Relaxed structures from a DFT study of an adatom of H on free-standing monolayer GeS (puckered)

They can include metastable forms and reference structures, such as a clean host or a free molecule. Learned potentials proposed many of the starting structures, and made any amorphous part.

A slab (Ge50HS50, charge +2, net moment 1 μB), relaxed in r2SCAN+rVV10:
101
Lattice="17.6653 0 0 0 23.0312 0 0 0 19" pbc="T T F"
Ge 0.06 0.055 7.849
Ge 14.073 0.054 7.847
Ge 7.067 4.549 7.849
Ge 0.007 4.562 7.841
Ge 3.54 4.551 7.846
Ge 10.594 4.552 7.847
Ge 14.126 4.562 7.841
Ge 0.002 9.137 7.83
Ge 3.535 9.137 7.834
Ge 7.066 9.136 7.837
Ge 10.598 9.138 7.834
Ge 14.132 9.137 7.83
Ge 0.001 13.725 7.813
Ge 3.529 13.748 7.828
Ge 10.604 13.749 7.828
Ge 14.133 13.725 7.813
Ge 7.066 13.765 7.835
Ge 0.01 18.316 7.761
Ge 14.125 18.317 7.76
Ge 3.527 18.399 7.836
Ge 7.067 18.395 7.842
Ge 10.607 18.398 7.835
Ge 3.572 23.019 7.83
Ge 7.066 22.993 7.836
Ge 10.56 23.018 7.829
S 15.9 21.429 8.045
S 15.899 12.133 8.144
S 15.899 16.752 8.126
S 1.775 21.428 8.128
S 12.359 21.426 8.128
S 1.768 2.946 8.166
S 5.303 2.949 8.178
S 8.831 2.949 8.177
S 12.365 2.946 8.167
S 15.899 2.956 8.153
S 1.772 7.54 8.164
S 5.302 7.541 8.172
S 8.831 7.541 8.172
S 12.361 7.541 8.164
S 15.899 7.538 8.159
S 1.773 12.142 8.154
S 12.36 12.143 8.154
S 5.303 12.169 8.17
S 8.83 12.17 8.17
S 1.766 16.779 8.166
S 5.288 16.805 8.17
S 8.846 16.805 8.17
S 12.369 16.779 8.164
S 5.307 21.391 8.158
S 8.826 21.39 8.158
S 7.067 0.65 10.148
S 3.538 0.651 10.148
S 10.596 0.651 10.146
S 0.002 5.244 10.15
S 14.131 5.244 10.149
S 0.002 9.842 10.137
S 3.538 9.849 10.139
S 10.595 9.85 10.14
S 14.131 9.843 10.136
S 7.066 9.854 10.14
S 14.136 14.437 10.127
S 17.662 14.437 10.127
S 3.529 14.47 10.138
S 7.067 14.497 10.138
S 10.604 14.471 10.138
S 0.018 19.102 10.125
S 3.511 19.129 10.143
S 7.066 19.091 10.149
S 10.623 19.127 10.143
S 14.117 19.1 10.126
Ge 15.899 20.442 10.051
S 14.136 0.66 10.151
S 17.663 0.66 10.152
S 3.533 5.242 10.152
S 7.067 5.247 10.156
S 10.6 5.243 10.153
Ge 1.811 20.794 10.435
Ge 12.322 20.792 10.436
Ge 1.781 2.268 10.475
Ge 5.308 2.252 10.484
Ge 8.826 2.253 10.483
Ge 12.353 2.266 10.476
Ge 15.9 2.291 10.457
Ge 1.767 6.848 10.474
Ge 5.298 6.843 10.479
Ge 8.835 6.843 10.48
Ge 12.367 6.849 10.474
Ge 15.899 6.85 10.47
Ge 1.765 11.44 10.465
Ge 5.299 11.446 10.474
Ge 8.834 11.446 10.474
Ge 12.368 11.441 10.465
Ge 15.899 11.439 10.459
Ge 1.753 16.034 10.476
Ge 12.381 16.034 10.474
Ge 15.899 16.02 10.451
Ge 5.29 16.079 10.472
Ge 8.843 16.079 10.472
Ge 5.311 20.703 10.469
Ge 8.823 20.701 10.469
H 15.902 21.383 11.24

A slab (Ge50HS50, charge +1), relaxed in r2SCAN+rVV10:
101
Lattice="17.6653 0 0 0 23.0312 0 0 0 19" pbc="T T F"
Ge 0.062 0.051 7.847
Ge 14.071 0.05 7.847
Ge 0.008 4.562 7.832
Ge 3.541 4.554 7.833
Ge 7.066 4.556 7.837
Ge 10.591 4.554 7.834
Ge 14.124 4.563 7.833
Ge 0.003 9.138 7.839
Ge 3.538 9.143 7.842
Ge 7.066 9.144 7.844
Ge 10.594 9.143 7.843
Ge 14.13 9.138 7.84
Ge 0.002 13.722 7.837
Ge 14.131 13.722 7.838
Ge 0.012 18.31 7.779
Ge 14.12 18.31 7.779
Ge 3.577 23.022 7.828
Ge 7.066 23.001 7.832
Ge 10.556 23.022 7.829
Ge 3.533 13.751 7.851
Ge 7.066 13.773 7.86
Ge 10.6 13.752 7.853
Ge 3.532 18.4 7.852
Ge 7.067 18.4 7.859
Ge 10.601 18.4 7.853
S 15.899 21.421 8.034
S 1.768 2.937 8.138
S 5.302 2.941 8.143
S 8.83 2.941 8.143
S 12.365 2.937 8.139
S 15.899 2.949 8.13
S 1.772 7.534 8.147
S 5.302 7.534 8.15
S 12.361 7.534 8.148
S 15.899 7.53 8.145
S 15.899 16.745 8.135
S 1.775 21.421 8.114
S 5.306 21.385 8.142
S 8.827 21.385 8.143
S 12.358 21.421 8.115
S 8.83 7.534 8.15
S 1.773 12.137 8.157
S 12.359 12.137 8.159
S 15.899 12.126 8.15
S 5.304 12.165 8.171
S 8.829 12.165 8.172
S 1.765 16.771 8.168
S 5.289 16.801 8.174
S 8.844 16.801 8.175
S 12.367 16.771 8.168
Ge 15.899 20.442 10.041
S -0.002 0.657 10.141
S 3.539 0.651 10.139
S 7.066 0.651 10.141
S 10.594 0.65 10.14
S 14.134 0.657 10.141
S 0.002 5.231 10.137
S 3.533 5.229 10.139
S 7.066 5.232 10.145
S 10.599 5.229 10.14
S 14.131 5.231 10.138
S 0.002 9.826 10.148
S 14.13 9.825 10.149
S 0.018 19.103 10.136
S 14.115 19.103 10.136
S 3.538 9.835 10.15
S 7.066 9.839 10.152
S 10.595 9.835 10.151
S 14.136 14.431 10.151
S 17.662 14.431 10.151
S 3.529 14.466 10.163
S 7.066 14.492 10.166
S 10.604 14.466 10.164
S 3.511 19.13 10.155
S 7.066 19.098 10.164
S 10.621 19.13 10.156
Ge 1.784 2.273 10.445
Ge 5.309 2.268 10.45
Ge 12.349 2.273 10.446
Ge 15.899 2.293 10.429
Ge 15.899 6.841 10.448
Ge 1.817 20.799 10.421
Ge 12.316 20.799 10.421
Ge 8.823 2.268 10.45
Ge 1.77 6.842 10.451
Ge 5.3 6.841 10.454
Ge 8.832 6.841 10.455
Ge 12.362 6.842 10.452
Ge 1.768 11.431 10.465
Ge 5.301 11.441 10.473
Ge 8.831 11.441 10.474
Ge 12.365 11.43 10.466
Ge 15.899 11.425 10.461
Ge 1.756 16.034 10.478
Ge 12.377 16.034 10.478
Ge 15.899 16.016 10.458
Ge 5.292 16.085 10.479
Ge 8.84 16.086 10.48
Ge 5.313 20.722 10.456
Ge 8.819 20.721 10.457
H 15.899 21.396 11.221

A slab (Ge50HS50, net moment 1 μB), relaxed in r2SCAN+rVV10:
101
Lattice="17.6653 0 0 0 23.0312 0 0 0 19" pbc="T T F"
Ge 0.019 22.99 7.369
Ge 14.115 22.99 7.37
Ge 0 4.547 7.504
Ge 14.134 4.547 7.504
Ge 3.527 4.555 7.523
Ge 7.067 4.551 7.519
Ge 10.607 4.555 7.523
Ge 0.002 9.166 7.549
Ge 14.132 9.166 7.549
Ge 7.067 18.373 7.547
S 15.9 21.448 7.503
Ge 3.526 22.945 7.474
Ge 10.607 22.945 7.474
Ge 7.067 22.971 7.494
Ge 3.536 9.163 7.553
Ge 7.067 9.162 7.555
Ge 10.598 9.163 7.553
Ge 0.001 13.776 7.569
Ge 3.53 13.779 7.566
Ge 7.067 13.784 7.572
Ge 10.603 13.779 7.566
Ge 14.132 13.776 7.57
Ge 3.533 18.39 7.552
Ge 10.6 18.39 7.552
Ge 14.149 18.405 7.575
Ge 17.649 18.404 7.574
S 1.766 2.945 7.808
S 5.296 2.942 7.803
S 8.838 2.942 7.803
S 12.368 2.944 7.808
S 15.899 2.934 7.783
S 1.768 7.557 7.844
S 12.366 7.557 7.844
S 15.9 7.559 7.84
S 1.756 21.335 7.765
S 12.378 21.335 7.765
S 5.306 21.358 7.806
S 8.828 21.358 7.807
S 5.301 7.553 7.851
S 8.833 7.553 7.851
S 1.766 12.168 7.869
S 5.299 12.176 7.87
S 8.835 12.176 7.87
S 12.367 12.168 7.87
S 15.899 12.17 7.869
S 1.752 16.804 7.881
S 5.294 16.774 7.867
S 8.839 16.773 7.867
S 12.382 16.804 7.881
S 15.899 16.783 7.879
S 14.156 0.574 9.718
S 17.643 0.574 9.718
S 3.523 0.618 9.775
S 7.067 0.64 9.794
S 10.611 0.618 9.775
S 3.531 5.231 9.83
S 7.067 5.226 9.827
S 10.603 5.231 9.83
S 14.138 5.23 9.812
S 17.661 5.23 9.813
S 3.527 19.111 9.845
S 7.067 19.085 9.842
S 10.606 19.111 9.845
S 0 9.852 9.855
S 3.534 9.853 9.857
S 7.067 9.859 9.857
S 10.599 9.853 9.857
S 14.133 9.852 9.855
S 0.001 14.472 9.873
S 3.529 14.48 9.867
S 7.067 14.48 9.874
S 10.605 14.48 9.867
S 14.132 14.473 9.873
S 0.009 19.081 9.902
S 14.125 19.081 9.902
Ge 1.727 2.19 10.093
Ge 5.285 2.234 10.097
Ge 8.849 2.234 10.097
Ge 12.406 2.19 10.094
Ge 15.9 2.181 10.073
Ge 1.759 6.834 10.138
Ge 5.3 6.833 10.146
Ge 8.834 6.833 10.146
Ge 12.374 6.834 10.138
Ge 15.9 6.835 10.134
Ge 15.9 20.583 10.056
Ge 5.309 20.707 10.122
Ge 8.825 20.707 10.122
Ge 1.777 20.752 10.091
Ge 12.356 20.752 10.091
Ge 1.767 11.457 10.167
Ge 5.298 11.462 10.167
Ge 8.835 11.462 10.167
Ge 12.367 11.457 10.167
Ge 15.899 11.456 10.167
Ge 1.764 16.082 10.18
Ge 5.298 16.089 10.168
Ge 8.836 16.089 10.168
Ge 12.37 16.082 10.18
Ge 15.899 16.074 10.179
H 15.9 20.761 11.631

A slab (Ge50HS50, net moment 1 μB), relaxed in r2SCAN+rVV10:
101
Lattice="17.6653 0 0 0 23.0312 0 0 0 19" pbc="T T F"
Ge 0.13 0.182 7.909
S 15.97 21.677 7.949
Ge 14.061 0.085 7.958
Ge 0.019 4.612 8.022
Ge 3.574 4.614 8.037
Ge 7.095 4.571 8.036
Ge 10.602 4.589 8.047
Ge 14.129 4.599 8.03
Ge 3.529 13.74 8.045
Ge 7.053 13.743 8.049
Ge 10.591 18.329 8.043
Ge 17.656 18.29 8.006
Ge 3.519 18.357 7.991
Ge 7.061 18.357 8.025
Ge 10.662 22.921 8.032
Ge 3.568 23.001 7.961
Ge 7.107 22.977 7.992
Ge 0.002 9.169 8.062
Ge 3.542 9.163 8.055
Ge 7.072 9.172 8.063
Ge 10.601 9.176 8.07
Ge 14.131 9.175 8.072
Ge 17.657 13.746 8.069
Ge 10.58 13.751 8.077
Ge 14.125 13.764 8.093
Ge 14.097 18.334 8.195
S 1.765 21.432 8.229
S 1.8 3.02 8.316
S 5.321 2.975 8.316
S 8.856 2.957 8.328
S 12.369 2.991 8.336
S 15.91 2.991 8.29
S 1.77 16.715 8.307
S 5.284 16.761 8.331
S 5.324 21.379 8.274
S 8.857 21.35 8.317
S 1.771 7.559 8.353
S 5.31 7.56 8.355
S 8.839 7.568 8.364
S 12.367 7.567 8.367
S 15.899 7.566 8.362
S 1.762 12.14 8.359
S 5.291 12.136 8.36
S 8.816 12.137 8.363
S 15.889 12.148 8.383
S 12.359 12.156 8.383
S 8.814 16.74 8.353
S 12.328 16.687 8.355
S 15.88 16.719 8.408
S 12.442 21.335 8.38
Ge 15.817 20.295 9.924
S 0.024 0.699 10.249
S 7.085 0.637 10.294
S 10.628 0.635 10.318
S 3.547 0.657 10.269
S 14.166 0.679 10.28
S 0.009 5.257 10.337
S 3.554 5.265 10.349
S 7.081 5.251 10.344
S 14.143 5.255 10.343
S 3.529 14.451 10.345
S 7.038 14.454 10.349
S 0.065 19.054 10.304
S 3.507 19.119 10.272
S 7.044 19.073 10.317
S 10.565 19.051 10.342
S 10.604 5.258 10.356
S 0.002 9.848 10.369
S 3.533 9.842 10.362
S 7.061 9.848 10.37
S 10.594 9.858 10.376
S 14.13 9.853 10.379
S 0.012 14.43 10.373
S 10.557 14.416 10.381
S 14.116 14.444 10.403
Ge 1.771 20.768 10.536
Ge 5.321 2.247 10.605
Ge 8.855 2.236 10.62
Ge 1.796 2.28 10.607
Ge 12.385 2.257 10.629
Ge 15.92 2.296 10.589
Ge 1.767 16.058 10.621
Ge 5.283 16.07 10.636
S 13.992 18.877 10.554
Ge 5.294 20.702 10.578
Ge 8.814 20.673 10.62
Ge 1.778 6.862 10.653
Ge 5.323 6.866 10.658
Ge 8.837 6.863 10.665
Ge 12.373 6.859 10.664
Ge 15.907 6.861 10.66
Ge 1.771 11.452 10.665
Ge 5.295 11.452 10.667
Ge 8.822 11.464 10.671
Ge 12.36 11.462 10.685
Ge 15.9 11.453 10.683
Ge 8.809 16.048 10.659
Ge 12.324 16.05 10.659
Ge 15.904 16.023 10.705
Ge 12.328 20.637 10.695
H 15.865 21.298 11.091

A slab (Ge50HS50, net moment 1 μB), relaxed in r2SCAN+rVV10:
101
Lattice="17.6653 0 0 0 23.0312 0 0 0 19" pbc="T T F"
Ge 17.513 0.186 7.901
S 1.672 21.681 7.949
Ge 3.588 0.081 7.953
Ge 3.521 4.608 8.033
Ge 10.552 4.579 8.042
Ge 14.072 4.625 8.042
Ge 17.629 4.622 8.025
Ge 17.662 18.285 8.021
Ge 10.59 18.352 8.046
Ge 14.132 18.354 8.012
Ge 6.984 22.914 8.032
Ge 10.54 22.974 7.99
Ge 14.077 23.001 7.956
Ge 7.047 4.596 8.053
Ge 3.518 9.185 8.103
Ge 7.049 9.186 8.103
Ge 10.577 9.182 8.096
Ge 14.107 9.173 8.088
Ge 17.647 9.179 8.094
Ge 10.598 13.746 8.09
Ge 14.121 13.743 8.086
Ge 17.658 13.748 8.108
Ge 3.525 13.766 8.132
Ge 7.071 13.753 8.117
Ge 7.06 18.323 8.065
Ge 3.556 18.328 8.218
S 15.881 21.433 8.226
S 1.738 2.999 8.283
S 5.28 2.997 8.332
S 8.792 2.962 8.327
S 12.326 2.982 8.315
S 15.847 3.03 8.31
S 15.882 16.714 8.337
S 8.792 21.346 8.321
S 12.324 21.377 8.276
S 1.75 7.574 8.384
S 5.283 7.576 8.39
S 8.81 7.576 8.389
S 12.338 7.568 8.38
S 15.878 7.568 8.376
S 8.836 12.14 8.406
S 12.359 12.139 8.403
S 15.888 12.142 8.401
S 1.76 12.151 8.423
S 5.291 12.159 8.424
S 1.77 16.715 8.437
S 5.324 16.682 8.387
S 8.837 16.737 8.384
S 12.368 16.758 8.361
S 5.203 21.329 8.387
Ge 1.841 20.303 9.929
S 17.623 0.705 10.24
S 7.019 0.637 10.314
S 10.563 0.64 10.289
S 3.482 0.682 10.272
S 14.1 0.662 10.262
S 17.64 5.253 10.344
S 10.607 19.081 10.334
S 14.146 19.13 10.286
S 17.59 19.07 10.312
S 10.567 5.248 10.354
S 3.507 5.252 10.35
S 7.045 5.255 10.365
S 14.094 5.262 10.359
S 10.589 9.847 10.407
S 14.117 9.84 10.399
S 17.647 9.846 10.405
S 3.52 9.852 10.414
S 7.056 9.858 10.413
S 3.533 14.449 10.442
S 7.095 14.42 10.421
S 17.638 14.434 10.411
S 10.614 14.46 10.389
S 14.123 14.457 10.385
S 7.086 19.057 10.36
Ge 15.881 20.782 10.537
Ge 8.793 2.238 10.617
Ge 1.728 2.299 10.581
Ge 5.262 2.259 10.624
Ge 12.327 2.25 10.602
Ge 15.851 2.286 10.6
S 3.659 18.876 10.575
Ge 8.835 20.681 10.628
Ge 12.356 20.712 10.585
Ge 1.742 6.855 10.678
Ge 5.276 6.854 10.683
Ge 8.811 6.858 10.684
Ge 12.326 6.861 10.678
Ge 15.872 6.857 10.672
Ge 1.75 11.452 10.722
Ge 5.289 11.461 10.724
Ge 8.828 11.462 10.712
Ge 12.355 11.45 10.708
Ge 15.879 11.45 10.705
Ge 1.746 16.029 10.738
Ge 5.327 16.054 10.694
Ge 8.841 16.053 10.693
Ge 12.368 16.078 10.67
Ge 15.885 16.065 10.655
Ge 5.32 20.64 10.706
H 1.8 21.304 11.099

A slab (Ge50HS50, net moment 1 μB), relaxed in r2SCAN+rVV10:
101
Lattice="17.6653 0 0 0 23.0312 0 0 0 19" pbc="T T F"
Ge 0.017 22.998 7.374
Ge 14.115 22.998 7.373
Ge -0.001 4.552 7.516
Ge 3.525 4.561 7.534
Ge 7.066 4.559 7.53
Ge 10.607 4.561 7.535
Ge 14.133 4.552 7.516
Ge 0.001 9.169 7.55
Ge 14.132 9.169 7.55
Ge 3.532 18.4 7.542
Ge 7.066 18.381 7.534
Ge 10.601 18.399 7.54
S 15.899 21.455 7.5
Ge 3.525 22.956 7.478
Ge 7.066 22.982 7.497
Ge 10.608 22.956 7.477
Ge 3.535 9.165 7.552
Ge 7.066 9.164 7.554
Ge 10.598 9.166 7.553
Ge 0 13.781 7.558
Ge 3.529 13.784 7.553
Ge 7.067 13.789 7.557
Ge 10.604 13.784 7.553
Ge 14.132 13.781 7.558
Ge 14.151 18.416 7.566
Ge 17.648 18.417 7.568
S 15.899 2.939 7.796
S 1.764 2.951 7.82
S 5.295 2.95 7.814
S 8.837 2.951 7.814
S 12.368 2.951 7.821
S 1.767 7.56 7.849
S 12.366 7.56 7.85
S 15.899 7.563 7.846
S 1.756 21.344 7.765
S 12.376 21.344 7.764
S 5.305 21.368 7.804
S 8.827 21.368 7.803
S 5.3 7.557 7.856
S 8.832 7.557 7.856
S 1.766 12.173 7.859
S 5.298 12.181 7.858
S 8.835 12.181 7.858
S 12.367 12.173 7.86
S 15.899 12.175 7.86
S 1.75 16.815 7.869
S 5.293 16.781 7.852
S 8.84 16.781 7.851
S 12.384 16.815 7.868
S 15.899 16.793 7.869
S 14.155 0.574 9.724
S 17.642 0.574 9.725
S 3.523 0.622 9.781
S 7.066 0.645 9.799
S 10.609 0.623 9.781
S 3.53 5.239 9.841
S 7.066 5.235 9.838
S 10.602 5.239 9.842
S 14.138 5.238 9.824
S 17.66 5.237 9.823
S 3.528 19.114 9.837
S 7.067 19.089 9.83
S 10.605 19.115 9.836
S 0 9.863 9.853
S 3.534 9.864 9.853
S 7.066 9.87 9.853
S 10.598 9.864 9.854
S 14.133 9.863 9.853
S 0.001 14.481 9.861
S 3.528 14.489 9.853
S 7.067 14.488 9.858
S 10.605 14.489 9.853
S 14.131 14.481 9.861
S 0.007 19.091 9.898
S 14.126 19.092 9.895
Ge 1.726 2.191 10.104
Ge 5.285 2.239 10.106
Ge 8.847 2.238 10.106
Ge 12.406 2.191 10.105
Ge 15.899 2.18 10.084
Ge 1.758 6.843 10.145
Ge 12.374 6.842 10.146
Ge 15.899 6.844 10.142
Ge 15.899 20.596 10.052
Ge 5.309 20.71 10.117
Ge 8.824 20.71 10.117
Ge 1.78 20.755 10.09
Ge 12.353 20.756 10.089
Ge 5.299 6.843 10.153
Ge 8.833 6.843 10.153
Ge 1.766 11.469 10.159
Ge 5.298 11.474 10.157
Ge 8.834 11.474 10.158
Ge 12.366 11.469 10.16
Ge 15.899 11.468 10.16
Ge 1.764 16.091 10.167
Ge 5.298 16.097 10.153
Ge 8.835 16.097 10.153
Ge 12.369 16.091 10.167
Ge 15.899 16.081 10.167
H 15.895 20.778 11.627

A slab (Ge50HS50, charge +1), relaxed in HSE06:
101
Lattice="17.7165 0 0 0 23.2662 0 0 0 19" pbc="T T F"
Ge 3.592 0 7.843
Ge 10.581 0 7.842
Ge 0.009 4.606 7.845
Ge 10.62 4.599 7.849
Ge 14.165 4.607 7.844
Ge 14.171 9.224 7.849
Ge 0.002 13.855 7.845
Ge 14.172 13.855 7.844
Ge 0.008 18.491 7.777
Ge 14.166 18.493 7.778
Ge 0.067 0.063 7.854
Ge 14.107 0.063 7.852
Ge 3.553 4.598 7.851
Ge 7.086 4.601 7.856
Ge 0.003 9.224 7.85
Ge 3.549 9.229 7.856
Ge 7.086 9.232 7.859
Ge 10.625 9.23 7.854
Ge 3.543 13.888 7.864
Ge 7.086 13.911 7.873
Ge 10.631 13.888 7.862
Ge 3.541 18.595 7.866
Ge 7.087 18.597 7.876
Ge 10.632 18.594 7.865
Ge 7.086 23.243 7.85
S 15.945 21.669 8.035
S 15.945 2.992 8.14
S 15.945 16.928 8.141
S 1.783 21.667 8.12
S 12.39 21.667 8.119
S 1.774 2.981 8.153
S 5.318 2.985 8.163
S 8.855 2.986 8.162
S 12.4 2.982 8.151
S 1.777 7.62 8.163
S 5.318 7.622 8.169
S 8.855 7.622 8.168
S 12.397 7.621 8.161
S 15.945 7.617 8.157
S 1.779 12.273 8.172
S 5.319 12.304 8.189
S 8.854 12.304 8.188
S 12.394 12.273 8.17
S 15.945 12.26 8.161
S 1.77 16.965 8.184
S 5.304 16.998 8.193
S 8.869 16.998 8.192
S 12.404 16.965 8.183
S 5.322 21.627 8.158
S 8.851 21.627 8.157
Ge 15.946 20.666 10.028
S 0 0.679 10.144
S 3.549 0.673 10.149
S 10.625 0.674 10.147
S 14.173 0.68 10.142
S 0.001 5.295 10.143
S 3.543 5.294 10.15
S 10.63 5.295 10.148
S 14.172 5.296 10.143
S 14.177 14.592 10.149
S 17.712 14.592 10.15
S 0.01 19.326 10.122
S 14.164 19.328 10.125
S 7.087 0.674 10.153
S 7.087 5.299 10.157
S 0.002 9.937 10.151
S 3.548 9.947 10.157
S 10.626 9.948 10.155
S 14.171 9.937 10.15
S 7.087 9.953 10.158
S 3.538 14.632 10.166
S 10.635 14.632 10.164
S 7.087 14.661 10.169
S 7.087 19.32 10.174
S 3.519 19.353 10.159
S 10.655 19.354 10.158
Ge 15.945 2.315 10.433
Ge 1.82 21.022 10.418
Ge 12.352 21.023 10.417
Ge 1.789 2.297 10.452
Ge 5.325 2.29 10.463
Ge 8.849 2.291 10.462
Ge 12.385 2.298 10.45
Ge 1.774 6.906 10.46
Ge 5.315 6.907 10.466
Ge 8.859 6.907 10.465
Ge 12.399 6.907 10.458
Ge 15.945 6.906 10.454
Ge 1.772 11.541 10.472
Ge 12.401 11.542 10.47
Ge 15.945 11.536 10.465
Ge 5.316 11.553 10.483
Ge 8.858 11.553 10.482
Ge 1.758 16.195 10.486
Ge 8.867 16.25 10.487
Ge 12.415 16.194 10.484
Ge 15.945 16.177 10.458
Ge 5.306 16.25 10.488
Ge 5.328 20.942 10.464
Ge 8.846 20.942 10.464
H 15.948 21.606 11.223

A slab (Ge50HS50, net moment 1 μB), relaxed in HSE06:
101
Lattice="17.7165 0 0 0 23.2662 0 0 0 19" pbc="T T F"
Ge 0.016 23.209 7.359
Ge 14.157 23.21 7.36
Ge 0 4.586 7.475
Ge 3.538 4.592 7.49
Ge 7.087 4.586 7.487
Ge 10.635 4.592 7.49
Ge 14.173 4.586 7.475
Ge 3.545 9.25 7.522
Ge 7.087 9.249 7.523
Ge 10.628 9.249 7.522
Ge 0.001 9.252 7.519
Ge 14.172 9.252 7.519
Ge 0.001 13.909 7.548
Ge 3.54 13.914 7.545
Ge 7.087 13.921 7.55
Ge 10.633 13.913 7.545
Ge 14.172 13.909 7.548
Ge 3.542 18.574 7.541
Ge 7.087 18.558 7.534
Ge 10.631 18.574 7.541
S 15.945 21.671 7.534
Ge 3.532 23.165 7.452
Ge 7.087 23.191 7.468
Ge 10.641 23.165 7.452
Ge 14.188 18.582 7.566
Ge 17.701 18.581 7.564
S 1.771 2.985 7.78
S 5.311 2.979 7.774
S 8.863 2.979 7.775
S 12.403 2.984 7.781
S 15.945 2.976 7.759
S 1.773 7.644 7.814
S 5.316 7.641 7.82
S 8.857 7.641 7.82
S 12.401 7.644 7.814
S 15.945 7.647 7.811
S 1.772 12.303 7.846
S 5.314 12.312 7.846
S 8.859 12.312 7.846
S 12.401 12.303 7.846
S 15.945 12.304 7.846
S 1.759 21.555 7.753
S 5.32 21.58 7.786
S 8.854 21.58 7.786
S 12.414 21.555 7.754
S 1.758 16.985 7.87
S 5.309 16.959 7.855
S 8.864 16.959 7.855
S 12.415 16.985 7.87
S 15.945 16.961 7.868
S 3.532 0.634 9.742
S 10.642 0.634 9.742
S 14.19 0.604 9.693
S 17.7 0.604 9.692
S 7.087 0.653 9.758
S 3.542 5.296 9.789
S 7.087 5.289 9.786
S 10.632 5.296 9.789
S 14.177 5.295 9.775
S 17.713 5.295 9.775
S 0 9.96 9.818
S 3.545 9.962 9.819
S 7.087 9.967 9.818
S 10.629 9.962 9.819
S 14.173 9.96 9.818
S 0.002 14.624 9.846
S 3.54 14.634 9.839
S 7.087 14.636 9.845
S 10.633 14.634 9.839
S 14.171 14.624 9.846
S 3.538 19.318 9.827
S 7.087 19.294 9.821
S 10.635 19.318 9.827
S 0.013 19.275 9.887
S 14.16 19.275 9.889
Ge 15.945 2.206 10.043
Ge 1.738 2.215 10.06
Ge 5.301 2.248 10.061
Ge 8.873 2.248 10.061
Ge 12.436 2.215 10.061
Ge 1.766 6.897 10.101
Ge 5.316 6.896 10.106
Ge 8.858 6.896 10.106
Ge 12.408 6.897 10.101
Ge 15.945 6.899 10.098
Ge 1.772 11.564 10.134
Ge 5.314 11.569 10.134
Ge 8.859 11.569 10.134
Ge 12.401 11.564 10.135
Ge 15.945 11.562 10.135
Ge 5.313 16.243 10.146
Ge 8.86 16.243 10.146
Ge 15.945 20.761 10.061
Ge 5.324 20.917 10.097
Ge 8.85 20.917 10.098
Ge 1.782 20.956 10.073
Ge 12.391 20.956 10.074
Ge 1.769 16.233 10.159
Ge 12.404 16.233 10.159
Ge 15.945 16.223 10.158
H 15.947 20.907 11.641

A slab (Ge50HS50, net moment 1 μB), relaxed in HSE06:
101
Lattice="17.7165 0 0 0 23.2662 0 0 0 19" pbc="T T F"
Ge 0.132 0.179 7.915
Ge 14.099 0.071 7.968
Ge 0.023 4.648 7.988
Ge 3.589 4.649 8.003
Ge 7.119 4.607 8.001
Ge 10.636 4.622 8.011
Ge 14.172 4.634 7.995
Ge 0.003 9.257 8.022
Ge 3.551 9.253 8.016
Ge 7.093 9.261 8.021
Ge 10.633 9.264 8.026
Ge 14.173 9.263 8.029
Ge 3.535 13.88 8.033
Ge 7.07 13.881 8.033
Ge 3.524 18.537 7.999
Ge 7.076 18.535 8.03
Ge 10.615 18.501 8.046
Ge 17.7 18.468 8.016
S 16.019 21.904 7.974
Ge 10.701 23.138 8.034
Ge 3.583 23.231 7.96
Ge 7.134 23.199 7.987
Ge 10.608 13.891 8.06
Ge 14.164 13.904 8.079
Ge 17.706 13.887 8.057
Ge 14.13 18.507 8.197
S 1.774 21.669 8.239
S 5.341 3.012 8.295
S 8.884 2.995 8.305
S 12.409 3.026 8.311
S 15.961 3.03 8.267
S 1.809 3.056 8.29
S 1.777 7.647 8.31
S 5.325 7.649 8.312
S 8.865 7.656 8.319
S 12.404 7.655 8.321
S 15.946 7.652 8.318
S 1.764 12.277 8.337
S 5.302 12.273 8.336
S 8.838 12.274 8.337
S 1.771 16.896 8.319
S 5.293 16.941 8.339
S 5.342 21.608 8.277
S 8.887 21.573 8.323
S 12.393 12.294 8.356
S 15.934 12.286 8.358
S 8.832 16.915 8.355
S 12.358 16.858 8.355
S 15.922 16.897 8.419
S 12.482 21.555 8.404
Ge 15.859 20.482 9.913
S 0.033 0.737 10.243
S 3.564 0.685 10.257
S 7.111 0.66 10.277
S 10.664 0.662 10.303
S 14.21 0.716 10.274
S 0.011 5.326 10.292
S 3.567 5.335 10.304
S 7.104 5.323 10.298
S 10.637 5.329 10.308
S 14.185 5.324 10.297
S 3.542 9.946 10.317
S 0.001 9.952 10.323
S 7.081 9.953 10.323
S 10.624 9.963 10.327
S 14.169 9.958 10.33
S 3.535 14.597 10.332
S 7.054 14.599 10.331
S 10.589 19.241 10.339
S 0.068 19.262 10.304
S 3.517 19.329 10.27
S 7.061 19.277 10.314
S 0.008 14.576 10.36
S 10.583 14.564 10.364
S 14.153 14.588 10.388
S 14.024 19.065 10.547
Ge 1.78 20.979 10.537
Ge 1.812 2.318 10.582
Ge 5.344 2.274 10.581
Ge 8.885 2.263 10.594
Ge 12.421 2.291 10.604
Ge 15.971 2.334 10.566
Ge 1.785 6.932 10.605
Ge 5.34 6.936 10.608
Ge 8.865 6.933 10.613
Ge 12.41 6.929 10.613
Ge 15.954 6.93 10.61
Ge 1.773 11.554 10.631
Ge 5.309 11.554 10.631
Ge 8.847 11.565 10.632
Ge 12.395 11.565 10.645
Ge 15.944 11.555 10.646
Ge 1.768 16.202 10.622
Ge 5.295 16.214 10.633
Ge 5.311 20.91 10.574
Ge 8.84 20.87 10.618
Ge 8.83 16.191 10.651
Ge 12.355 16.194 10.651
Ge 15.944 16.164 10.705
Ge 12.357 20.821 10.706
H 15.884 21.483 11.085
